Relaxed structures from a DFT study of SiI3N(CH3)2 adsorbed on Si-terminated ZrSi2(021) (axes c < a < b)

They can include metastable forms and reference structures, such as a clean host or a free molecule. Learned potentials proposed many of the starting structures, and made any amorphous part.

A slab (C2H6I3NSi37Zr18), relaxed in rev-vdW-DF2 with the first 30 atoms held:
67
Lattice="9.9472 0 0 -3.7619 9.2084 0 0 0 27.5" pbc="T T F"
Si 2.498 0.55 6
Si 4.559 3.619 6
Si 6.621 6.689 6
Si 7.399 1.712 6.352
Si -0.487 4.781 6.352
Si 1.575 7.851 6.352
Zr 9.669 0.187 7.045
Zr 1.783 3.256 7.045
Zr 3.845 6.326 7.045
Zr 4.782 1.242 7.301
Zr 6.844 4.311 7.301
Zr -1.041 7.381 7.301
Si -0.833 2.787 7.993
Si 1.229 5.856 7.993
Si 3.291 8.926 7.993
Si 2.007 0.879 8.345
Si 4.068 3.949 8.345
Si 6.13 7.018 8.345
Si 5.917 2.707 9.291
Si -1.969 5.777 9.291
Si 0.093 8.846 9.291
Si 8.756 0.8 9.642
Si 0.871 3.869 9.642
Si 2.932 6.939 9.642
Zr 3.141 2.345 10.335
Zr 5.202 5.414 10.335
Zr -2.683 8.484 10.335
Zr 6.14 0.33 10.591
Zr 8.202 3.4 10.591
Zr 0.316 6.469 10.591
Si 0.516 1.885 11.276
Si 2.575 4.947 11.277
Si 4.633 8.027 11.297
Si 5.403 3.043 11.661
Si -2.479 6.119 11.657
Si -0.412 9.197 11.662
Si 7.236 1.815 12.587
Si -0.651 4.893 12.586
Si 1.426 7.958 12.581
Si 2.276 2.924 13.022
Si 4.312 5.997 13.007
Si -3.559 9.085 13.02
Zr 6.63 4.449 13.629
Zr -1.25 7.531 13.626
Zr 4.584 1.379 13.661
Zr -0.388 2.494 13.856
Zr 1.67 5.55 13.868
Zr 3.734 8.637 13.961
Si 6.016 7.074 14.437
Si 1.82 1.004 14.559
Si 3.886 4.078 14.553
Si 7.043 1.998 14.939
Si -0.857 5.042 14.919
Si 1.176 8.076 14.914
I 4.444 8.247 16.926
H -1.038 3.438 17.288
H 6.663 4.239 17.344
H -0.642 1.778 17.793
N 7.24 2.284 17.85
H 5.319 3.184 17.843
I 4.37 0.375 18.042
C 8.657 2.64 18.006
C 6.364 3.444 18.048
Si 6.808 0.683 18.364
H -1.077 3.003 19.028
H 6.446 3.841 19.077
I 7.394 0.307 20.761

A slab (C2H6I3NSi37Zr18), relaxed in rev-vdW-DF2 with the first 30 atoms held:
67
Lattice="9.9472 0 0 -3.7619 9.2084 0 0 0 27.5" pbc="T T F"
Si 2.498 0.55 6
Si 4.559 3.619 6
Si 6.621 6.689 6
Si 7.399 1.712 6.352
Si -0.487 4.781 6.352
Si 1.575 7.851 6.352
Zr 9.669 0.187 7.045
Zr 1.783 3.256 7.045
Zr 3.845 6.326 7.045
Zr 4.782 1.242 7.301
Zr 6.844 4.311 7.301
Zr -1.041 7.381 7.301
Si -0.833 2.787 7.993
Si 1.229 5.856 7.993
Si 3.291 8.926 7.993
Si 2.007 0.879 8.345
Si 4.068 3.949 8.345
Si 6.13 7.018 8.345
Si 5.917 2.707 9.291
Si -1.969 5.777 9.291
Si 0.093 8.846 9.291
Si 8.756 0.8 9.642
Si 0.871 3.869 9.642
Si 2.932 6.939 9.642
Zr 3.141 2.345 10.335
Zr 5.202 5.414 10.335
Zr -2.683 8.484 10.335
Zr 6.14 0.33 10.591
Zr 8.202 3.4 10.591
Zr 0.316 6.469 10.591
Si 0.508 1.88 11.293
Si 2.576 4.957 11.293
Si 4.637 8.021 11.275
Si 5.408 3.057 11.655
Si -2.474 6.116 11.654
Si -0.423 9.184 11.655
Si 7.247 1.827 12.595
Si -0.638 4.883 12.592
Si 1.411 7.947 12.595
Si 2.239 2.95 12.99
Si 4.323 6.022 13.013
Si -3.578 9.069 13.014
Zr 4.556 1.393 13.608
Zr 6.627 4.457 13.637
Zr -1.258 7.527 13.638
Zr -0.387 2.493 13.943
Zr 1.67 5.553 13.942
Zr 3.725 8.633 13.857
Si 1.877 0.981 14.432
Si 3.927 4.03 14.43
Si 5.931 7.152 14.556
Si 6.975 1.963 14.925
Si -0.912 5.067 14.912
Si 1.183 8.145 14.926
I -0.362 2.22 17.173
I 1.94 5.613 17.177
H 3.747 0.431 17.335
H 5.113 2.432 17.328
H 2.044 0.503 17.844
N 3.076 2.358 17.843
H 4.429 3.994 17.833
C 3.046 0.907 18.042
C 4.417 2.914 18.036
Si 1.689 3.304 18.151
H 3.344 0.636 19.072
H 4.782 2.739 19.065
I 1.217 3.625 20.575

A slab (C2H6I3NSi37Zr18), relaxed in rev-vdW-DF2 with the first 30 atoms held:
67
Lattice="9.9472 0 0 -3.7619 9.2084 0 0 0 27.5" pbc="T T F"
Si 2.498 0.55 6
Si 4.559 3.619 6
Si 6.621 6.689 6
Si 7.399 1.712 6.352
Si -0.487 4.781 6.352
Si 1.575 7.851 6.352
Zr 9.669 0.187 7.045
Zr 1.783 3.256 7.045
Zr 3.845 6.326 7.045
Zr 4.782 1.242 7.301
Zr 6.844 4.311 7.301
Zr -1.041 7.381 7.301
Si -0.833 2.787 7.993
Si 1.229 5.856 7.993
Si 3.291 8.926 7.993
Si 2.007 0.879 8.345
Si 4.068 3.949 8.345
Si 6.13 7.018 8.345
Si 5.917 2.707 9.291
Si -1.969 5.777 9.291
Si 0.093 8.846 9.291
Si 8.756 0.8 9.642
Si 0.871 3.869 9.642
Si 2.932 6.939 9.642
Zr 3.141 2.345 10.335
Zr 5.202 5.414 10.335
Zr -2.683 8.484 10.335
Zr 6.14 0.33 10.591
Zr 8.202 3.4 10.591
Zr 0.316 6.469 10.591
Si 0.509 1.897 11.298
Si 2.57 4.948 11.262
Si 4.626 8.032 11.274
Si -2.441 6.083 11.638
Si 5.434 3.027 11.652
Si -0.395 9.192 11.655
Si 7.272 1.797 12.591
Si -0.619 4.857 12.589
Si 1.445 7.955 12.583
Si 2.274 2.943 13.011
Si 4.295 5.96 12.991
Si -3.571 9.116 13.006
Zr 4.596 1.385 13.628
Zr 6.663 4.398 13.617
Zr -1.206 7.516 13.594
Zr 1.687 5.55 13.86
Zr 3.75 8.645 13.912
Zr -0.403 2.468 13.994
Si 6.091 7.018 14.259
Si 1.942 0.946 14.403
Si 3.892 4.038 14.531
Si -0.847 5.08 14.911
Si 1.205 8.079 14.917
Si 7.015 1.954 15.095
I 5.01 7.662 16.488
H 5.886 4.307 16.578
H 4.489 2.295 16.79
I 0.169 2.319 17.036
N 6.609 2.363 17.052
H 7.601 4.244 17.128
H 5.236 0.736 17.265
C 6.596 3.829 17.279
C 5.264 1.824 17.418
Si 7.848 1.279 18.097
H 6.272 4.044 18.308
H 5.049 2.052 18.475
I 7.864 2.561 20.324

A slab (C2H6I3NSi37Zr18), relaxed in rev-vdW-DF2 with the first 30 atoms held:
67
Lattice="9.9472 0 0 -3.7619 9.2084 0 0 0 27.5" pbc="T T F"
Si 2.498 0.55 6
Si 4.559 3.619 6
Si 6.621 6.689 6
Si 7.399 1.712 6.352
Si -0.487 4.781 6.352
Si 1.575 7.851 6.352
Zr 9.669 0.187 7.045
Zr 1.783 3.256 7.045
Zr 3.845 6.326 7.045
Zr 4.782 1.242 7.301
Zr 6.844 4.311 7.301
Zr -1.041 7.381 7.301
Si -0.833 2.787 7.993
Si 1.229 5.856 7.993
Si 3.291 8.926 7.993
Si 2.007 0.879 8.345
Si 4.068 3.949 8.345
Si 6.13 7.018 8.345
Si 5.917 2.707 9.291
Si -1.969 5.777 9.291
Si 0.093 8.846 9.291
Si 8.756 0.8 9.642
Si 0.871 3.869 9.642
Si 2.932 6.939 9.642
Zr 3.141 2.345 10.335
Zr 5.202 5.414 10.335
Zr -2.683 8.484 10.335
Zr 6.14 0.33 10.591
Zr 8.202 3.4 10.591
Zr 0.316 6.469 10.591
Si 0.514 1.887 11.265
Si 2.583 4.946 11.273
Si 4.632 8.019 11.265
Si 3.339 0.006 11.68
Si 5.386 3.064 11.702
Si 7.443 6.115 11.68
Si 7.209 1.839 12.582
Si -0.669 4.894 12.585
Si 1.401 7.977 12.585
Si -3.588 9.091 12.935
Si 2.227 2.9 13.001
Si 4.343 6.05 13.001
Zr -1.267 7.533 13.639
Zr 4.559 1.397 13.751
Zr -0.412 2.491 13.848
Zr 6.616 4.459 13.751
Zr 3.723 8.648 13.847
Zr 1.669 5.56 13.853
Si 3.847 4.098 14.424
Si 1.741 0.935 14.514
Si 5.978 7.242 14.514
Si 7.071 1.932 14.948
Si -0.826 5.042 14.918
Si 1.205 8.066 14.918
I 3.725 1.711 16.904
I 6.01 5.107 16.907
H -0.71 1.936 17.308
H 4.118 9.126 17.306
N 7.172 1.859 17.703
H 8.509 3.508 17.735
H 2.388 9.207 17.734
C 7.141 0.415 17.96
C 8.497 2.433 17.962
Si 5.752 2.813 17.995
H 7.393 0.193 19.013
H 8.797 2.283 19.015
I 5.309 3.111 20.434

A slab (C2H6I3NSi37Zr18), relaxed in rev-vdW-DF2 with the first 30 atoms held:
67
Lattice="9.9472 0 0 -3.7619 9.2084 0 0 0 27.5" pbc="T T F"
Si 2.498 0.55 6
Si 4.559 3.619 6
Si 6.621 6.689 6
Si 7.399 1.712 6.352
Si -0.487 4.781 6.352
Si 1.575 7.851 6.352
Zr 9.669 0.187 7.045
Zr 1.783 3.256 7.045
Zr 3.845 6.326 7.045
Zr 4.782 1.242 7.301
Zr 6.844 4.311 7.301
Zr -1.041 7.381 7.301
Si -0.833 2.787 7.993
Si 1.229 5.856 7.993
Si 3.291 8.926 7.993
Si 2.007 0.879 8.345
Si 4.068 3.949 8.345
Si 6.13 7.018 8.345
Si 5.917 2.707 9.291
Si -1.969 5.777 9.291
Si 0.093 8.846 9.291
Si 8.756 0.8 9.642
Si 0.871 3.869 9.642
Si 2.932 6.939 9.642
Zr 3.141 2.345 10.335
Zr 5.202 5.414 10.335
Zr -2.683 8.484 10.335
Zr 6.14 0.33 10.591
Zr 8.202 3.4 10.591
Zr 0.316 6.469 10.591
Si 0.503 1.893 11.273
Si 2.571 4.967 11.298
Si 4.632 8.017 11.262
Si -0.379 9.152 11.638
Si 5.429 3.053 11.655
Si -2.451 6.096 11.652
Si 7.269 1.816 12.583
Si -0.613 4.865 12.591
Si 1.443 7.927 12.589
Si 2.252 2.977 13.006
Si 4.335 6.012 13.011
Si -3.59 9.029 12.991
Zr 4.617 1.377 13.594
Zr 6.658 4.454 13.627
Zr -1.222 7.467 13.617
Zr -0.372 2.505 13.912
Zr 3.749 8.619 13.86
Zr 1.659 5.538 13.995
Si 1.968 0.877 14.258
Si 4.004 4.015 14.403
Si 5.954 7.107 14.532
Si 7.029 1.939 14.917
Si 1.214 8.15 14.912
Si -0.871 5.022 15.094
I 0.891 1.525 16.487
H -2.009 7.366 16.589
H 6.55 5.343 16.79
I 2.231 5.391 17.037
N -1.278 5.423 17.054
H -0.295 7.308 17.141
H 7.305 3.787 17.263
C -1.298 6.888 17.288
C 7.327 4.875 17.418
Si -0.035 4.339 18.09
H -1.626 7.096 18.318
H 7.11 5.1 18.475
I -0.021 5.604 20.324
